Relaxed crystal structures

Sm2Co15Ga2 (R-3m), relaxed in r2SCAN:
{"group": "R-3m", "cell": {"a": 8.376, "c": 12.246}, "sites": [["Sm", "6c", 0, 0, 0.3516], ["Co", "9d", 0.5, 0, 0.5], ["Co", "18f", 0.2847, 0, 0], ["Co", "18h", 0.1655, 0.8345, 0.4834], ["Ga", "6c", 0, 0, 0.1051]]}

NdCo4Ga (P6/mmm), relaxed in r2SCAN:
{"group": "P6/mmm", "cell": {"a": 8.844, "c": 3.961}, "sites": [["Nd", "1a", 0, 0, 0], ["Nd", "2c", "1/3", "2/3", 0], ["Co", "6j", 0.3153, 0, 0], ["Co", "6m", 0.1641, 0.3282, 0.5], ["Ga", "3g", 0.5, 0, 0.5]]}

Ce2Co15Ga2 (R-3m), relaxed in r2SCAN:
{"group": "R-3m", "cell": {"a": 8.357, "c": 12.283}, "sites": [["Ce", "6c", 0, 0, 0.3545], ["Co", "9d", 0.5, 0, 0.5], ["Co", "18f", 0.2847, 0, 0], ["Co", "18h", 0.1681, 0.8319, 0.1845], ["Ga", "6c", 0, 0, 0.1057]]}
